Relaxed surfaces of Ni24Ge4SbFe3 (Pm-3m)

Miller indices refer to the conventional cell with roughly a = 7.1 Å. A slab's termination, or an adsorbate's site, needn't be the most stable one. Unless it was free, the lattice is the bulk crystal's, which may come from another functional.

A (111) slab (9 Fe, 12 Ge, 72 Ni and 3 Sb atoms, net moment 62.1 μB), relaxed in r2SCAN with the first 32 atoms held:
96
Lattice="10.0419 0 0 5.0209 8.6965 0 0 0 24.5751" pbc="T T F"
Ni 8.759 5.057 11.24
Ni 11.324 5.057 11.24
Ni 10.042 7.279 11.24
Ni 1.283 0.74 11.329
Ni 3.765 0.723 11.284
Ni 6.277 0.723 11.284
Ni 8.759 0.74 11.329
Ni 2.508 2.899 11.284
Ge 5.021 2.899 11.284
Ni 7.533 2.899 11.284
Fe 10.042 2.899 11.284
Ni 3.765 5.075 11.284
Ni 6.277 5.075 11.284
Ni 5.021 7.216 11.329
Fe 7.531 7.247 11.284
Fe 12.552 7.247 11.284
Ge 2.51 1.449 13.334
Ni 5.021 1.448 13.336
Ge 7.531 1.449 13.334
Ni 10.042 1.451 13.332
Ni 3.765 3.624 13.336
Ni 6.277 3.624 13.336
Ni 8.759 3.576 13.334
Ni 11.324 3.576 13.334
Ge 5.021 5.798 13.334
Ni 7.477 5.798 13.334
Sb 10.042 5.798 13.334
Ni 12.607 5.798 13.334
Ni 6.277 7.971 13.332
Ni 8.759 8.019 13.334
Ni 11.324 8.019 13.334
Ni 13.807 7.971 13.332
Ge 10.042 5.798 7.047
Fe 2.516 1.452 7.192
Fe 7.526 1.452 7.192
Ni 10.042 1.48 7.187
Ni 8.78 3.633 7.235
Ni 11.304 3.633 7.235
Fe 5.021 5.792 7.192
Ni 7.536 5.787 7.235
Ni 12.548 5.787 7.235
Ni 6.303 7.957 7.187
Ni 8.798 7.973 7.235
Ni 11.286 7.973 7.235
Ni 13.781 7.957 7.187
Ni 5.021 1.444 7.257
Ni 3.761 3.626 7.257
Ni 6.281 3.626 7.257
Sb 0 0 9.232
Ni 2.565 0.002 9.233
Ni 7.477 0.002 9.233
Ni 1.284 2.221 9.233
Ni 3.761 2.171 9.236
Ni 6.281 2.171 9.236
Ni 8.758 2.221 9.233
Ge 7.534 4.35 9.228
Ge 12.55 4.35 9.228
Ni 5.021 4.354 9.236
Ni 10.042 4.357 9.246
Ni 3.74 6.474 9.233
Ni 6.302 6.474 9.233
Ni 8.794 6.518 9.246
Ni 11.289 6.518 9.246
Ge 10.042 8.693 9.228
Ge 0 0 15.371
Ni 2.515 0.001 15.367
Fe 5.021 0.011 15.395
Ni 7.527 0.001 15.367
Ni 1.259 2.178 15.367
Ni 3.769 2.176 15.37
Ni 6.273 2.176 15.37
Ni 8.783 2.178 15.367
Fe 2.52 4.343 15.395
Ni 5.021 4.345 15.37
Fe 7.521 4.343 15.395
Ni 10.042 4.309 15.423
Ni 3.764 6.518 15.367
Ni 6.277 6.518 15.367
Ni 8.752 6.542 15.423
Ni 11.331 6.542 15.423
Ni 1.245 0.719 17.352
Ni 3.741 0.671 17.358
Ni 6.301 0.671 17.358
Ni 8.797 0.719 17.352
Ni 2.452 2.904 17.358
Ni 7.59 2.904 17.358
Ni 3.732 5.121 17.358
Ni 6.31 5.121 17.358
Ni 8.795 5.078 17.376
Ni 11.288 5.078 17.376
Ni 10.042 7.237 17.376
Ni 5.021 7.259 17.352
Ge 10.042 2.895 17.509
Ge 7.528 7.249 17.509
Ge 12.556 7.249 17.509
Sb 5.021 2.899 17.777

A (110) slab (9 Fe, 12 Ge, 72 Ni and 3 Sb atoms, net moment 63.2 μB), relaxed in r2SCAN with the first 32 atoms held:
96
Lattice="7.1007 0 0 0 10.0419 0 0 0 28.0866" pbc="T T F"
Ge 0 0 12.161
Ge 3.55 0 12.161
Ni 0 2.512 12.161
Ni 3.55 2.456 12.161
Fe 0 5.021 12.161
Sb 3.55 5.021 12.161
Ni 0 7.529 12.161
Ni 3.55 7.586 12.161
Ni 1.777 1.256 13.417
Ni 5.324 1.256 13.417
Ni 1.737 3.738 13.443
Ni 5.364 3.738 13.443
Ni 1.737 6.303 13.443
Ni 5.364 6.303 13.443
Ni 1.777 8.786 13.417
Ni 5.324 8.786 13.417
Ni 3.55 0 14.617
Ni 0 0 14.673
Ge 0 2.51 14.671
Fe 3.55 2.51 14.671
Ni 0 5.021 14.669
Ni 3.55 5.021 14.726
Ge 0 7.531 14.671
Fe 3.55 7.531 14.671
Ni 1.737 1.283 15.899
Ni 5.364 1.283 15.899
Ni 1.777 3.765 15.926
Ni 5.324 3.765 15.926
Ni 1.777 6.277 15.926
Ni 5.324 6.277 15.926
Ni 1.737 8.759 15.899
Ni 5.364 8.759 15.899
Sb 3.55 0 6.909
Ge 0 5.021 7.217
Ge 3.55 5.021 7.235
Fe 0 0 7.268
Ni 0 2.566 7.277
Ni 3.55 2.58 7.254
Ni 0 7.476 7.277
Ni 3.55 7.462 7.254
Ni 1.763 1.258 8.366
Ni 5.338 1.258 8.366
Ni 1.779 3.779 8.38
Ni 5.322 3.779 8.38
Ni 1.779 6.263 8.38
Ni 5.322 6.263 8.38
Ni 1.763 8.784 8.366
Ni 5.338 8.784 8.366
Ni 0 0 9.638
Ni 3.55 0 9.642
Fe 3.55 2.498 9.639
Ni 3.55 5.021 9.639
Fe 3.55 7.544 9.639
Ge 0 2.496 9.659
Ni 0 5.021 9.671
Ge 0 7.546 9.659
Ni 1.784 1.252 10.895
Ni 5.317 1.252 10.895
Ni 1.735 3.736 10.874
Ni 5.365 3.736 10.874
Ni 1.735 6.306 10.874
Ni 5.365 6.306 10.874
Ni 1.784 8.79 10.895
Ni 5.317 8.79 10.895
Fe 0 0 17.187
Sb 3.55 0 17.201
Ni 0 2.517 17.209
Ni 3.55 2.56 17.171
Ge 0 5.021 17.193
Ge 3.55 5.021 17.201
Ni 0 7.525 17.209
Ni 3.55 7.482 17.171
Ni 1.715 1.291 18.448
Ni 5.385 1.291 18.448
Ni 1.773 3.759 18.421
Ni 5.328 3.759 18.421
Ni 1.773 6.283 18.421
Ni 5.328 6.283 18.421
Ni 1.715 8.751 18.448
Ni 5.385 8.751 18.448
Ni 0 0 19.717
Fe 3.55 2.508 19.725
Ni 0 5.021 19.695
Ni 3.55 5.021 19.662
Fe 3.55 7.534 19.725
Ni 3.55 0 19.758
Ge 0 2.518 19.861
Ge 0 7.524 19.861
Ni 1.82 1.257 20.831
Ni 5.281 1.257 20.831
Ni 1.829 3.773 20.801
Ni 5.271 3.773 20.801
Ni 1.829 6.268 20.801
Ni 5.271 6.268 20.801
Ni 1.82 8.785 20.831
Ni 5.281 8.785 20.831

A (100) slab (6 Fe, 8 Ge, 48 Ni and 2 Sb atoms, net moment 40.9 μB), relaxed in r2SCAN with the first 32 atoms held:
64
Lattice="7.1007 0 0 0 7.1007 0 0 0 26.7448" pbc="T T F"
Ge 0 0 10.69
Fe 3.55 0 10.69
Ni 1.737 1.737 10.69
Ni 5.364 1.737 10.69
Fe 0 3.55 10.69
Sb 3.55 3.55 10.69
Ni 1.737 5.364 10.69
Ni 5.364 5.364 10.69
Ni 1.777 0 12.464
Ni 5.324 0 12.464
Ni 3.55 1.737 12.504
Ni 0 1.777 12.464
Ni 1.737 3.55 12.504
Ni 5.364 3.55 12.504
Ni 0 5.324 12.464
Ni 3.55 5.364 12.504
Ge 0 0 14.241
Ge 3.55 0 14.241
Ni 1.777 1.777 14.241
Ni 5.324 1.777 14.241
Ge 0 3.55 14.241
Fe 3.55 3.55 14.241
Ni 1.777 5.324 14.241
Ni 5.324 5.324 14.241
Ni 1.777 0 16.017
Ni 5.324 0 16.017
Ni 3.55 1.737 15.977
Ni 0 1.777 16.017
Ni 1.737 3.55 15.977
Ni 5.364 3.55 15.977
Ni 0 5.324 16.017
Ni 3.55 5.364 15.977
Ge 3.55 0 7.138
Ge 0 3.55 7.138
Ge 0 0 7.167
Ni 1.722 1.722 7.174
Ni 5.379 1.722 7.174
Fe 3.55 3.55 7.174
Ni 1.722 5.379 7.174
Ni 5.379 5.379 7.174
Ni 3.55 1.751 8.842
Ni 1.751 3.55 8.842
Ni 5.35 3.55 8.842
Ni 3.55 5.35 8.842
Ni 1.781 0 8.94
Ni 5.319 0 8.94
Ni 0 1.781 8.94
Ni 0 5.319 8.94
Ge 0 0 17.774
Fe 3.55 0 17.826
Ni 1.741 1.741 17.774
Ni 5.36 1.741 17.774
Fe 0 3.55 17.826
Ni 1.741 5.36 17.774
Ni 5.36 5.36 17.774
Sb 3.55 3.55 17.861
Ni 1.75 0 19.472
Ni 5.351 0 19.472
Ni 0 1.75 19.472
Ni 3.55 1.658 19.521
Ni 1.658 3.55 19.521
Ni 5.442 3.55 19.521
Ni 0 5.351 19.472
Ni 3.55 5.442 19.521
